Relaxed structures from a DFT study of these cases:
- an O vacancy with added N near the interface of amorphous SiO2 on amorphous InGaZnO4
- an O vacancy near the interface of amorphous SiO2 on amorphous InGaZnO4

They can include metastable forms and reference structures, such as a clean host or a free molecule. Learned potentials proposed many of the starting structures, and made any amorphous part.

A periodic cell (Ga20In20NO149Si35Zn20, charge +4, net moment 1 μB), relaxed in r2SCAN:
245
Lattice="11 0 0 0 11 0 0 0 26.3236" pbc="T T T"
Si 9.377 10.098 0.112
O 7.683 9.978 0.228
O 4.739 10.257 0.159
O 6.778 1.886 0.449
Zn 8.919 2.109 0.438
Zn 0.49 5.788 0.512
O 1.601 7.454 0.517
O 9.867 0.533 0.563
O 4.704 3.722 0.618
Ga 6.304 0.143 0.739
O 2.152 2.488 0.737
O 2.069 10.358 0.819
In 5.437 5.791 0.908
O 9.585 6.007 0.975
O 10.068 9.014 1.141
O 6.623 7.498 1.153
In 8.632 7.587 1.77
Ga 0.944 8.745 1.821
Zn 3.048 3.861 1.924
O 9.19 3.197 2.04
In 1.851 0.977 2.142
O 1.13 4.75 2.168
O 6.029 10.83 2.524
Zn 4.587 9.431 2.623
O 4.296 5.433 2.677
Ga 10.77 3.621 2.799
O 2.745 8.487 2.826
Zn 7.885 2.433 3.126
O 0.032 7.539 3.092
O 0.71 10.272 3.17
O 6.068 2.838 3.294
O 3.459 10.993 3.354
O 0.603 2.095 3.456
O 3.268 2.627 3.486
O 8.155 8.565 3.563
Zn 3.684 7.015 3.717
Ga 5.505 4.505 3.776
O 6.98 5.622 3.8
Zn 0.852 5.949 3.779
Zn 7.428 10.316 3.811
In 5.017 1.222 4.058
Ga 2.245 9.831 4.127
O 8.514 0.919 4.152
O 5.126 8.281 4.283
O 10.351 4.58 4.41
In 10.596 0.612 4.599
Zn 6.838 7.433 4.64
In 9.922 8.211 4.716
O 2.392 6.188 4.976
Ga 2.462 2.176 5.065
In 8.374 4.939 5.207
O 6.226 10.925 5.324
O 1.652 0.562 5.487
O 4.786 4.629 5.482
O 2.612 9.057 5.719
O 10.038 9.959 5.747
O 7.253 3.27 5.841
O 8.522 6.954 5.778
O 4.123 1.829 6.011
Zn 5.07 9.37 5.986
Zn 10.76 3.672 6.148
O 0.145 7.136 6.113
O 10.066 1.879 6.242
O 1.776 3.554 6.232
Ga 3.144 4.993 6.246
In 7.869 1.235 6.274
Ga 1.891 7.54 6.457
Ga 5.565 3.486 6.777
O 6.089 8.021 7.091
O 9.383 4.802 7.209
In 2.011 10.506 7.286
O 3.151 6.485 7.439
Ga 9.877 6.674 7.403
O 6.078 1.831 7.666
Zn 9.861 9.908 7.66
O 4.184 10.126 7.666
Ga 4.486 0.952 7.782
O 3.832 3.943 7.834
O 7.87 10.672 7.881
O 6.348 4.862 7.975
Zn 5.138 6.63 8.015
Ga 2.241 3.055 8.1
Ga 7.389 8.836 8.087
Zn 10.404 1.671 8.228
O 1.568 8.637 8.177
O 9.126 8.162 8.264
O 8.558 2.206 8.358
O 0.279 10.975 8.419
O 2.743 1.333 8.518
Ga 8.031 3.995 8.46
O 0.354 6.12 8.651
O 0.547 3.222 8.804
Ga 7.072 1.219 9.232
In 2.11 7.017 9.366
Ga 10.737 4.693 9.598
O 5.036 0.633 9.776
Zn 5.544 4.393 9.758
O 8.915 4.99 9.795
O 4.165 7.305 9.83
O 6.746 8.895 9.832
In 4.713 9.498 9.853
O 6.847 3.059 9.969
Zn 0.866 9.644 9.964
O 2.96 3.432 10.445
N 3.739 4.421 10.524
O 6.303 5.965 10.736
O 7.694 0.546 10.847
In 3.166 1.1 10.789
O 2.801 10.066 10.782
O 10.287 10.3 10.858
O 1.341 7.993 11.078
In 8.34 9.525 11.09
Ga 8.056 5.836 11.22
O 0.345 4.996 11.318
O 9.755 2.529 11.363
Ga 4.949 6.856 11.535
Ga 10.516 0.906 11.736
O 8.946 7.354 11.733
O 1.286 1.649 11.802
In 7.724 2.432 11.799
Zn 1.511 3.623 11.934
O 4.834 8.626 12.095
In 0.198 6.912 12.404
O 5.71 2.633 12.477
O 7.904 4.514 12.547
Zn 10.006 3.994 12.66
In 2.71 8.982 12.771
O 3.563 1.144 12.927
O 4.548 5.705 12.976
O 7.644 9.526 13.095
O 9.949 0.142 13.386
O 2.24 6.902 13.35
Si 5.021 1.522 13.505
O 2.425 4.165 13.475
O 5.901 0.197 13.679
O 10.253 5.608 13.711
Zn 8.587 7.898 13.688
O 10.507 8.474 13.659
Ga 5.786 9.234 13.653
In 6.114 4.347 13.784
O 1.385 10.361 13.77
Si 3.095 5.586 13.855
In 1.727 1.622 14.019
O 10.838 2.719 14.03
Zn 7.904 0.213 14.079
O 8.201 2.129 14.052
Si 10.833 9.976 14.131
O 6.554 7.641 14.359
O 4.053 9.244 14.532
O 5.043 2.667 14.672
Si 9.5 2.584 14.971
Si 9.796 5.523 15.264
O 3.514 5.634 15.417
O 8.651 6.708 15.418
O 9.145 4.07 15.524
O 6.448 5.225 15.517
Si 6.985 6.711 15.634
O 10.369 10.07 15.685
O 2.277 1.955 15.89
Si 4.045 9.652 16.138
O 9.796 1.58 16.189
O 0.067 5.782 16.175
O 5.406 10.528 16.267
O 7.911 10.838 16.361
O 2.745 10.486 16.568
Si 9.527 0.053 16.66
O 4.447 3.684 16.964
Si 3.627 5.074 16.952
O 6.631 7.378 17.038
O 4.208 8.398 17.109
Si 6.523 0.157 17.244
Si 2.488 0.994 17.165
O 6.291 1.751 17.363
O 2.127 4.889 17.54
Si 0.641 5.521 17.662
O 4.485 6.039 17.937
Si 5.253 7.453 17.91
O 3.784 1.428 18.044
Si 4.976 2.525 17.957
O 1.203 1.005 18.124
O 9.894 10.794 18.185
O 0.689 6.992 18.318
O 10.63 4.553 18.471
O 6.542 10.474 18.698
Si 10.909 0.75 19.05
O 10.052 2.097 19.286
O 5.758 8.045 19.33
O 5.386 3.151 19.386
O 2.687 8.078 19.662
Si 10.36 3.605 19.76
Si 1.228 7.379 19.78
Si 5.919 9.575 19.905
O 4.399 9.972 20.31
O 0.342 0.057 20.421
O 3.154 4.02 20.401
O 0.234 8.422 20.507
O 1.368 6.024 20.638
O 0.691 3.503 20.655
Si 4.733 3.894 20.663
O 9.143 4.178 20.687
O 5.275 5.411 20.867
Si 3.392 8.853 20.906
Si 1.81 4.55 21.102
O 6.775 9.745 21.253
Si 0.665 9.762 21.325
O 2.235 9.637 21.715
O 4.117 7.715 21.822
O 5.003 3.049 22.013
Si 5.054 6.428 22.107
Si 8.863 3.996 22.27
O 7.576 3.071 22.537
O 6.527 6.96 22.47
O 1.982 4.62 22.702
O 10.861 9.878 22.699
O 6.102 0.851 22.805
Si 6.782 10.385 22.767
O 10.221 3.435 22.948
O 8.948 8.07 22.87
Si 6.147 2.444 22.976
O 8.603 5.425 23.072
O 8.357 10.637 23.096
Si 7.913 6.905 23.248
O 4.413 5.558 23.352
Si 9.476 9.523 23.398
Si 2.97 5.018 23.898
O 6.099 9.43 23.864
O 5.815 2.843 24.529
Si 10.62 3.421 24.516
O 2.374 6.3 24.72
O 0.773 2.324 24.801
O 3.023 3.671 24.83
O 7.641 6.951 24.866
O 9.751 9.505 24.987
O 2.864 9.053 25.073
O 3.012 0.885 25.18
O 9.157 3.146 25.223
O 10.94 4.895 25.158
Si 2.272 2.344 25.426
In 8.747 5.239 25.588
In 6.202 8.441 25.607
Si 2.786 7.532 25.683
Si 3.157 10.426 25.912
Si 5.993 3.194 26.091
O 4.34 7.245 26.157
O 6.92 4.537 26.316

A periodic cell (Ga20In20NO149Si35Zn20, charge +3, net moment 2 μB), relaxed in r2SCAN:
245
Lattice="11 0 0 0 11 0 0 0 26.3236" pbc="T T T"
Si 9.357 10.09 0.115
O 4.758 10.279 0.1
O 7.665 9.976 0.23
Zn 8.912 2.12 0.446
O 9.848 0.536 0.514
O 6.772 1.893 0.458
Zn 0.475 5.799 0.519
O 1.579 7.476 0.515
O 4.694 3.73 0.613
Ga 6.296 0.149 0.742
O 2.16 2.503 0.731
O 2.106 10.39 0.827
In 5.419 5.799 0.908
O 9.569 6.025 0.96
O 6.607 7.503 1.148
O 10.047 9.029 1.168
In 8.612 7.587 1.782
Ga 0.934 8.741 1.847
Zn 3.038 3.87 1.934
O 9.162 3.219 2.039
In 1.905 0.995 2.165
O 1.115 4.752 2.165
O 6.028 10.807 2.52
O 4.293 5.42 2.683
Zn 4.605 9.398 2.669
Ga 10.756 3.614 2.793
O 2.745 8.468 2.835
Zn 7.871 2.435 3.134
O 0.023 7.523 3.096
O 0.725 10.257 3.162
O 6.042 2.823 3.268
O 0.563 2.069 3.406
O 3.487 10.959 3.376
O 3.223 2.574 3.464
O 8.144 8.546 3.577
Zn 3.674 6.997 3.74
Ga 5.518 4.496 3.779
O 6.986 5.614 3.804
Zn 0.844 5.935 3.8
Zn 7.437 10.304 3.811
O 8.512 0.913 4.132
In 5.031 1.201 4.077
Ga 2.248 9.82 4.139
O 5.126 8.252 4.304
O 10.353 4.568 4.41
In 10.598 0.599 4.579
Zn 6.838 7.415 4.688
In 9.918 8.192 4.726
O 2.389 6.163 4.987
Ga 2.482 2.152 5.092
In 8.38 4.925 5.219
O 6.242 10.9 5.321
O 1.655 0.536 5.471
O 4.781 4.595 5.474
O 2.612 9.033 5.723
O 10.024 9.953 5.729
O 7.245 3.251 5.798
O 8.524 6.938 5.784
O 4.128 1.793 6.005
Zn 5.078 9.355 6.004
O 0.148 7.122 6.116
O 10.089 1.865 6.214
O 1.782 3.531 6.232
Zn 10.77 3.661 6.157
In 7.891 1.229 6.267
Ga 3.151 4.976 6.261
Ga 1.893 7.525 6.482
Ga 5.583 3.486 6.792
O 6.105 7.994 7.088
O 9.389 4.787 7.208
In 2.032 10.492 7.291
O 3.163 6.469 7.446
Ga 9.895 6.652 7.422
O 6.09 1.815 7.646
Zn 9.872 9.895 7.65
O 4.196 10.108 7.664
Ga 4.501 0.933 7.811
O 3.837 3.918 7.82
O 7.883 10.652 7.858
O 6.353 4.859 7.971
Ga 2.25 3.036 8.117
Zn 5.156 6.614 8.056
Ga 7.4 8.82 8.088
Zn 10.424 1.654 8.217
O 1.58 8.62 8.178
O 8.581 2.184 8.304
O 9.142 8.151 8.256
O 0.291 10.956 8.399
O 2.753 1.315 8.518
Ga 8.041 3.977 8.491
O 0.376 6.101 8.646
O 0.548 3.215 8.793
Ga 7.11 1.204 9.202
In 2.124 7.008 9.385
Ga 10.746 4.684 9.609
O 5.052 0.618 9.76
Zn 5.579 4.379 9.808
O 8.93 5.008 9.795
O 4.18 7.281 9.844
O 6.769 8.888 9.83
O 6.91 3.071 9.902
In 4.734 9.478 9.891
Zn 0.896 9.659 9.982
O 2.963 3.437 10.424
N 3.743 4.425 10.496
O 6.32 5.976 10.73
O 7.729 0.53 10.801
In 3.219 1.105 10.841
O 2.821 10.07 10.784
O 10.322 10.317 10.865
O 1.349 7.997 11.079
In 8.378 9.524 11.084
O 0.36 5.001 11.318
Ga 8.062 5.812 11.259
O 9.752 2.523 11.35
Ga 4.957 6.816 11.577
O 8.972 7.338 11.732
Ga 10.547 0.923 11.764
O 1.312 1.663 11.805
In 7.706 2.416 11.778
Zn 1.506 3.622 11.932
O 4.837 8.606 12.083
O 5.705 2.562 12.334
In 0.205 6.914 12.409
O 7.905 4.484 12.562
Zn 9.975 3.989 12.66
In 2.713 8.991 12.787
O 3.579 1.136 12.95
O 4.55 5.653 12.989
O 7.684 9.514 13.076
O 2.251 6.88 13.333
O 9.95 0.145 13.389
Si 5.07 1.552 13.493
O 2.422 4.134 13.494
O 5.928 0.174 13.581
Ga 5.803 9.252 13.619
O 10.264 5.606 13.712
Zn 8.606 7.899 13.683
O 10.53 8.484 13.665
O 1.398 10.379 13.762
In 6.072 4.132 13.893
Si 3.103 5.566 13.859
O 10.843 2.721 14.009
Zn 7.896 0.22 14.056
In 1.82 1.721 14.06
O 8.21 2.134 14.064
Si 10.853 9.993 14.132
O 6.538 7.647 14.314
O 4.067 9.256 14.516
O 5.069 2.512 14.757
Si 9.519 2.586 14.968
Si 9.781 5.53 15.256
O 3.478 5.645 15.429
O 8.627 6.709 15.391
O 9.157 4.071 15.53
O 6.425 5.232 15.5
Si 6.952 6.715 15.587
O 10.382 10.08 15.688
O 2.053 2.029 15.998
Si 4.057 9.717 16.103
O 9.821 1.595 16.197
O 0.033 5.823 16.185
O 5.428 10.575 16.229
O 7.922 10.869 16.356
O 2.755 10.57 16.485
Si 9.539 0.068 16.654
O 4.412 3.745 17.037
Si 3.599 5.117 16.976
O 6.599 7.412 16.983
O 4.197 8.492 17.118
Si 6.528 0.206 17.221
Si 2.459 1.028 17.183
O 6.307 1.794 17.377
O 2.097 4.95 17.57
Si 0.606 5.561 17.669
Si 4.971 2.553 17.948
O 4.444 6.12 17.934
Si 5.24 7.512 17.877
O 3.79 1.444 18.017
O 1.258 0.915 18.248
O 9.893 10.801 18.184
O 0.635 7.03 18.337
O 10.599 4.583 18.477
O 6.536 10.509 18.674
Si 10.898 0.735 19.08
O 10.065 2.107 19.273
O 5.767 8.081 19.303
O 5.388 3.125 19.408
O 2.664 8.133 19.64
Si 10.344 3.616 19.752
Si 1.224 7.402 19.78
Si 5.923 9.608 19.879
O 4.406 10.002 20.304
O 3.14 3.973 20.416
O 0.23 0.052 20.489
O 1.42 6.04 20.614
O 0.231 8.414 20.554
O 0.667 3.535 20.66
Si 4.724 3.876 20.665
O 9.121 4.169 20.685
O 5.232 5.409 20.853
Si 3.385 8.891 20.884
Si 1.81 4.558 21.094
O 6.785 9.772 21.228
Si 0.648 9.764 21.36
O 2.234 9.683 21.7
O 4.101 7.737 21.792
O 5.004 3.059 22.033
Si 5.029 6.442 22.08
Si 8.853 3.994 22.27
O 6.512 6.957 22.43
O 7.577 3.058 22.548
O 1.966 4.646 22.698
O 6.108 0.847 22.817
O 10.885 9.834 22.763
Si 6.795 10.384 22.75
O 8.932 8.057 22.86
Si 6.145 2.441 22.986
O 10.214 3.447 22.952
O 8.579 5.422 23.067
O 8.372 10.627 23.087
Si 7.883 6.903 23.232
O 4.394 5.59 23.342
Si 9.47 9.497 23.411
O 6.119 9.407 23.832
Si 2.955 5.045 23.892
O 5.815 2.842 24.538
Si 10.613 3.438 24.519
O 2.358 6.323 24.719
O 0.77 2.346 24.802
O 3.016 3.696 24.822
O 7.598 6.946 24.848
O 9.71 9.449 25.005
O 2.851 9.073 25.072
O 3.009 0.908 25.162
O 9.153 3.16 25.229
O 10.93 4.915 25.156
Si 2.272 2.365 25.424
In 8.73 5.253 25.578
In 6.183 8.457 25.603
Si 2.768 7.554 25.685
Si 3.164 10.451 25.901
Si 5.989 3.2 26.099
O 4.32 7.261 26.164
O 6.912 4.545 26.321

A periodic cell (Ga20In20NO149Si35Zn20, charge +3, net moment 2 μB), relaxed in r2SCAN:
245
Lattice="11 0 0 0 11 0 0 0 26.3236" pbc="T T T"
Si 9.363 10.1 0.12
O 4.781 10.257 0.094
O 7.672 9.942 0.243
O 9.818 0.548 0.542
O 6.764 1.869 0.455
Zn 8.89 2.143 0.543
Zn 0.481 5.784 0.538
O 1.6 7.457 0.525
O 4.694 3.712 0.604
Ga 6.312 0.127 0.762
O 2.189 2.482 0.753
In 5.42 5.768 0.897
O 2.131 10.376 0.86
O 9.572 6.03 0.951
O 6.588 7.487 1.156
O 10.073 9.028 1.153
In 8.605 7.604 1.732
Ga 0.967 8.735 1.855
Zn 3.041 3.847 1.965
O 9.115 3.269 2.116
In 1.942 0.987 2.215
O 1.119 4.735 2.176
O 6.059 10.756 2.538
O 4.313 5.392 2.69
Zn 4.649 9.351 2.71
Ga 10.752 3.608 2.82
O 2.807 8.438 2.855
O 0.077 7.507 3.097
O 5.997 2.785 3.223
O 0.763 10.215 3.202
O 0.505 2.021 3.344
Zn 7.859 2.466 3.257
O 3.527 10.92 3.404
O 3.178 2.542 3.501
O 8.168 8.516 3.556
Ga 5.525 4.458 3.791
O 7.013 5.549 3.831
Zn 0.89 5.917 3.814
Zn 3.715 6.959 3.765
Zn 7.484 10.281 3.833
O 8.541 0.893 4.145
In 5.075 1.146 4.091
Ga 2.292 9.778 4.165
O 5.168 8.203 4.373
O 10.432 4.548 4.464
In 10.632 0.604 4.604
Zn 6.881 7.356 4.648
In 9.943 8.196 4.695
O 2.435 6.163 5.014
Ga 2.55 2.156 5.189
In 8.44 4.883 5.247
O 6.293 10.84 5.356
O 1.685 0.538 5.485
O 4.775 4.57 5.491
O 7.284 3.176 5.641
O 9.978 9.96 5.723
O 8.538 6.918 5.773
O 2.624 9.004 5.772
O 4.212 1.757 5.989
O 0.114 7.147 6.12
Zn 5.162 9.263 6.077
O 10.108 1.888 6.244
Zn 10.884 3.678 6.244
In 7.944 1.21 6.269
Ga 3.178 4.981 6.342
O 1.905 3.517 6.364
Ga 1.861 7.486 6.481
Ga 5.709 3.528 6.755
O 9.424 4.755 7.222
O 6.228 7.998 7.258
In 2.114 10.504 7.303
Ga 9.804 6.661 7.376
O 6.192 1.857 7.613
O 2.735 6.276 7.59
Zn 10.048 9.848 7.635
Ga 4.592 0.954 7.742
O 4.298 10.109 7.69
O 6.637 4.88 7.781
O 4.086 3.891 7.936
O 7.944 10.779 7.929
Ga 7.486 8.993 8.108
Zn 10.479 1.695 8.225
O 9.163 8.216 8.237
O 1.535 8.669 8.211
O 0.353 0.01 8.401
O 2.823 1.282 8.427
Ga 2.426 3.094 8.394
O 8.649 2.229 8.453
Zn 6.094 6.537 8.538
Ga 8.043 3.966 8.574
O 0.614 3.263 8.821
O 0.041 6.184 8.765
Ga 7.157 1.215 9.233
In 1.781 6.985 9.388
O 4.397 7.39 9.434
O 5.15 0.726 9.721
Ga 10.696 4.635 9.652
Zn 5.007 3.664 9.806
O 6.783 3.147 9.909
O 8.899 4.926 9.925
O 6.848 8.994 9.872
In 4.848 9.634 9.897
Zn 0.929 9.761 9.97
O 3.183 3.256 10.282
N 3.809 6.632 10.254
O 6.358 6.22 10.722
O 2.901 10.109 10.725
In 3.178 1.17 10.795
O 7.751 0.606 10.894
O 10.343 10.395 10.861
O 1.319 8.106 11.117
In 8.425 9.603 11.154
O 0.507 5.034 11.286
Ga 8.057 5.82 11.319
O 9.746 2.603 11.383
Zn 1.925 3.756 11.629
O 9.038 7.344 11.74
Ga 10.55 0.993 11.783
O 1.285 1.754 11.828
In 7.698 2.554 11.764
O 4.817 8.562 12.026
Ga 5.372 6.763 12.188
O 5.678 2.534 12.346
In 0.241 6.918 12.425
O 7.754 4.553 12.638
Zn 10.307 3.953 12.651
In 2.7 9.006 12.717
O 3.542 1.07 12.91
O 4.53 5.385 13.04
O 7.655 9.44 13.18
O 2.292 6.826 13.28
O 9.891 0.129 13.364
Si 5.017 1.492 13.446
O 5.927 0.148 13.505
O 2.302 4.092 13.476
Zn 8.713 7.906 13.648
Ga 5.755 9.281 13.553
O 10.258 5.588 13.698
O 10.583 8.487 13.711
O 1.388 10.396 13.691
Si 3.066 5.488 13.852
O 6.3 7.352 13.914
In 1.833 1.888 14.004
In 6.123 3.936 14.025
Zn 7.878 0.23 14.053
O 8.111 2.163 14.096
O 10.772 2.696 14.075
Si 10.866 10.029 14.12
O 4.069 9.232 14.48
O 4.971 2.377 14.768
Si 9.431 2.61 14.993
Si 9.684 5.542 15.215
O 8.472 6.708 15.219
O 3.385 5.622 15.421
Si 6.789 6.66 15.367
O 9.047 4.102 15.521
O 6.331 5.175 15.556
O 10.393 10.154 15.676
O 1.994 2.121 15.969
Si 3.999 9.763 16.052
O 9.716 1.642 16.244
O 10.864 5.88 16.219
O 5.402 10.564 16.2
O 2.708 10.66 16.337
O 7.891 10.864 16.33
O 6.367 7.595 16.595
Si 9.505 0.091 16.653
O 4.334 3.755 17.047
Si 3.528 5.13 16.97
Si 2.403 1.079 17.112
O 4.026 8.573 17.122
Si 6.495 0.224 17.185
O 6.254 1.814 17.317
O 2.019 5.006 17.555
Si 0.509 5.576 17.675
Si 5.16 7.586 17.722
O 4.429 6.164 17.839
Si 4.917 2.548 17.927
O 3.737 1.437 17.973
O 1.204 0.913 18.173
O 9.851 10.792 18.18
O 0.533 7.031 18.366
O 10.555 4.552 18.486
O 6.515 10.57 18.654
Si 10.88 0.717 19.062
O 5.83 8.1 19.107
O 10.041 2.079 19.291
O 5.35 3.093 19.39
O 2.623 8.06 19.638
Si 10.33 3.587 19.771
Si 1.165 7.372 19.8
Si 5.918 9.589 19.805
O 4.385 9.925 20.215
O 3.135 4.002 20.409
O 0.27 0.029 20.453
O 1.341 6.003 20.624
O 0.203 8.401 20.581
O 0.669 3.49 20.655
Si 4.718 3.855 20.659
O 9.125 4.147 20.721
O 5.268 5.374 20.843
Si 3.377 8.835 20.851
Si 1.79 4.536 21.1
O 6.749 9.719 21.178
Si 0.659 9.754 21.358
O 4.133 7.699 21.744
O 2.248 9.643 21.682
O 4.992 3.025 22.018
Si 5.051 6.405 22.072
Si 8.852 3.966 22.306
O 6.531 6.92 22.436
O 7.564 3.042 22.567
O 1.957 4.622 22.7
Si 6.787 10.345 22.702
O 6.103 0.812 22.768
O 10.893 9.85 22.757
O 8.955 8.035 22.877
Si 6.131 2.403 22.977
O 10.206 3.405 22.99
O 8.368 10.598 23.009
O 8.59 5.399 23.104
O 4.388 5.563 23.323
Si 7.897 6.888 23.253
Si 9.474 9.497 23.397
O 6.137 9.373 23.804
Si 2.949 5.027 23.892
O 5.79 2.784 24.53
Si 10.618 3.402 24.558
O 2.359 6.318 24.703
O 0.781 2.315 24.831
O 3.012 3.683 24.827
O 7.606 6.944 24.865
O 9.705 9.497 24.99
O 2.856 9.064 25.087
O 3.022 0.891 25.18
O 10.944 4.886 25.175
O 9.166 3.13 25.283
Si 2.285 2.348 25.447
In 8.737 5.229 25.584
In 6.171 8.45 25.599
Si 2.775 7.538 25.683
Si 3.178 10.436 25.922
Si 5.98 3.168 26.087
O 4.33 7.232 26.142
O 6.903 4.52 26.28

A periodic cell (Ga20In20NO149Si35Zn20, charge +1, net moment 2 μB), relaxed in r2SCAN:
245
Lattice="11 0 0 0 11 0 0 0 26.3236" pbc="T T T"
Si 9.32 10.113 0.094
O 4.744 10.314 0.083
O 7.627 9.998 0.182
O 9.775 0.581 0.433
O 6.723 1.916 0.421
Zn 0.464 5.816 0.543
O 1.555 7.508 0.518
Zn 8.839 2.17 0.584
O 4.647 3.779 0.581
Ga 6.277 0.179 0.739
O 2.164 2.542 0.729
O 2.091 10.451 0.832
In 5.407 5.825 0.917
O 9.562 6.058 0.974
O 6.645 7.496 1.143
O 10.009 9.075 1.168
In 8.639 7.599 1.877
Ga 0.915 8.773 1.88
Zn 3.011 3.907 1.973
O 9.043 3.288 2.14
In 1.908 1.051 2.197
O 1.075 4.779 2.171
O 6.05 10.815 2.507
O 4.298 5.447 2.676
Zn 4.62 9.415 2.697
Ga 10.684 3.668 2.819
O 2.714 8.498 2.831
O 10.953 7.549 3.092
O 5.977 2.871 3.162
O 0.719 10.28 3.173
O 0.447 2.071 3.298
O 3.146 2.559 3.449
Zn 7.843 2.557 3.418
O 3.516 10.97 3.35
O 8.133 8.563 3.647
Zn 3.667 7.025 3.727
Ga 5.548 4.543 3.78
Zn 0.805 5.967 3.833
Zn 7.44 10.332 3.832
O 7.005 5.669 3.899
In 5.043 1.238 4.051
Ga 2.255 9.876 4.142
O 8.532 0.91 4.178
O 5.119 8.265 4.282
O 10.329 4.629 4.429
In 10.622 0.656 4.606
Zn 6.828 7.446 4.835
In 9.928 8.247 4.78
O 2.388 6.21 4.938
Ga 2.532 2.226 5.167
O 6.227 10.917 5.305
O 1.698 0.585 5.433
O 4.763 4.608 5.438
In 8.373 4.97 5.372
O 7.273 3.187 5.566
O 2.615 9.086 5.721
O 10.086 10.006 5.774
O 8.577 6.988 5.865
O 4.202 1.847 5.969
Zn 5.065 9.367 5.98
O 0.176 7.16 6.125
O 10.131 1.945 6.224
O 1.812 3.62 6.16
Zn 10.86 3.745 6.184
In 7.942 1.254 6.303
Ga 3.127 4.988 6.252
Ga 1.922 7.558 6.449
Ga 5.611 3.524 6.751
O 6.173 7.975 6.986
O 9.481 4.808 7.262
In 2.057 10.562 7.29
O 3.102 6.476 7.4
Ga 9.939 6.699 7.462
O 6.159 1.873 7.597
O 4.238 10.14 7.604
O 6.574 4.904 7.688
Zn 9.919 9.979 7.706
Ga 4.58 0.953 7.758
O 3.943 4.011 7.793
O 7.897 10.683 7.852
Ga 7.436 8.833 8.014
Zn 5.368 6.476 8.1
Zn 10.516 1.801 8.217
O 1.602 8.688 8.204
O 8.616 2.224 8.335
O 9.185 8.228 8.266
O 0.331 0.066 8.404
O 2.837 1.319 8.439
Ga 2.539 3.14 8.566
Ga 7.963 3.981 8.582
O 0.302 6.231 8.749
O 0.707 3.317 8.854
Ga 7.121 1.184 9.222
In 2.197 7.02 9.335
Ga 10.749 4.732 9.616
O 4.382 7.425 9.563
O 5.18 0.597 9.685
O 6.836 8.859 9.767
In 4.803 9.489 9.814
O 6.867 3.046 9.911
O 8.913 4.954 9.867
Zn 0.961 9.651 9.952
O 3.378 3.185 10.366
Zn 5.247 3.784 10.573
O 2.906 10.084 10.74
O 7.791 0.514 10.822
In 3.231 1.111 10.848
O 6.129 5.641 10.753
N 3.12 5.744 10.826
O 10.375 10.285 10.825
In 8.436 9.471 11.002
O 1.396 8.025 11.118
O 9.794 2.49 11.339
O 0.408 4.955 11.343
Ga 7.921 5.724 11.272
Ga 4.762 6.633 11.478
Zn 2.089 4.009 11.561
Ga 10.636 0.899 11.725
O 8.875 7.247 11.699
O 1.34 1.71 11.806
In 7.783 2.419 11.78
O 4.806 8.441 12.052
O 5.701 2.555 12.262
In 0.231 6.878 12.394
Zn 10.258 3.906 12.606
O 7.851 4.443 12.624
In 2.728 8.94 12.73
O 3.6 1.143 12.974
O 7.65 9.44 12.963
O 4.633 5.587 13.17
O 9.968 0.097 13.33
O 2.272 6.822 13.374
O 5.937 0.139 13.506
Si 5.102 1.535 13.457
O 2.432 4.122 13.459
Ga 5.798 9.171 13.536
Zn 8.562 7.823 13.626
O 10.457 8.423 13.626
O 10.249 5.559 13.691
O 1.399 10.237 13.705
Zn 7.929 0.156 13.844
In 1.863 1.986 13.936
Si 3.145 5.539 13.919
O 8.199 2.058 14.042
In 6.153 4.159 13.97
O 10.827 2.703 14.058
Si 10.858 9.929 14.075
O 6.611 7.674 14.404
O 4.102 9.221 14.483
O 5.181 2.495 14.723
Si 9.481 2.541 14.958
Si 9.778 5.46 15.233
O 8.669 6.663 15.445
O 9.092 4.024 15.511
O 3.387 5.607 15.511
O 6.42 5.254 15.612
O 10.363 10.044 15.634
Si 7.005 6.716 15.663
O 2.125 2.005 15.909
Si 4.074 9.693 16.058
O 9.776 1.556 16.197
O 0.059 5.666 16.163
O 5.412 10.593 16.213
O 7.913 10.795 16.409
O 2.756 10.515 16.465
Si 9.527 0.014 16.62
Si 3.587 5.093 17.038
Si 2.474 1.002 17.097
O 4.413 3.726 17.057
O 6.654 7.409 17.069
O 4.236 8.466 17.08
Si 6.522 0.183 17.213
O 6.319 1.777 17.388
O 2.098 4.912 17.673
Si 0.591 5.495 17.67
Si 4.968 2.514 17.942
Si 5.251 7.5 17.887
O 3.79 1.403 17.974
O 4.446 6.111 17.967
O 9.936 10.749 18.146
O 1.26 0.941 18.161
O 0.578 6.992 18.291
O 10.58 4.541 18.503
O 6.469 10.503 18.681
Si 10.929 0.705 19.019
O 10.077 2.058 19.273
O 5.718 8.075 19.335
O 5.349 3.072 19.421
O 2.605 8.11 19.605
Si 1.162 7.381 19.733
Si 10.335 3.564 19.77
Si 5.863 9.61 19.886
O 4.338 9.981 20.31
O 0.302 0.025 20.423
O 3.116 3.991 20.427
O 0.17 8.394 20.509
O 1.35 6.022 20.575
O 0.65 3.508 20.694
Si 4.698 3.846 20.668
O 9.101 4.098 20.696
O 5.25 5.363 20.856
Si 3.336 8.84 20.863
Si 1.777 4.564 21.096
O 6.722 9.793 21.234
Si 0.614 9.732 21.324
O 4.062 7.678 21.746
O 2.184 9.592 21.712
O 4.956 3.02 22.032
Si 5.02 6.414 22.064
Si 8.819 3.967 22.285
O 6.491 6.961 22.406
O 7.533 3.041 22.553
O 1.934 4.71 22.692
O 10.82 9.849 22.705
O 8.904 8.052 22.845
Si 6.744 10.374 22.768
O 6.06 0.838 22.868
Si 6.099 2.435 23.005
O 10.161 3.423 23
O 8.549 5.417 23.027
O 8.322 10.618 23.09
Si 7.858 6.892 23.219
O 4.382 5.581 23.332
Si 9.431 9.494 23.402
O 6.078 9.37 23.826
Si 2.932 5.073 23.894
O 5.763 2.884 24.53
Si 10.575 3.447 24.57
O 2.364 6.36 24.722
O 0.746 2.364 24.822
O 2.981 3.715 24.797
O 7.576 6.937 24.828
O 9.695 9.448 24.989
O 2.992 0.938 25.148
O 2.827 9.108 25.085
O 10.909 4.941 25.158
O 9.137 3.183 25.317
Si 2.252 2.391 25.433
In 8.707 5.278 25.622
In 6.188 8.473 25.629
Si 2.754 7.592 25.704
Si 3.146 10.49 25.912
Si 5.946 3.229 26.098
O 4.308 7.301 26.183
O 6.88 4.567 26.312
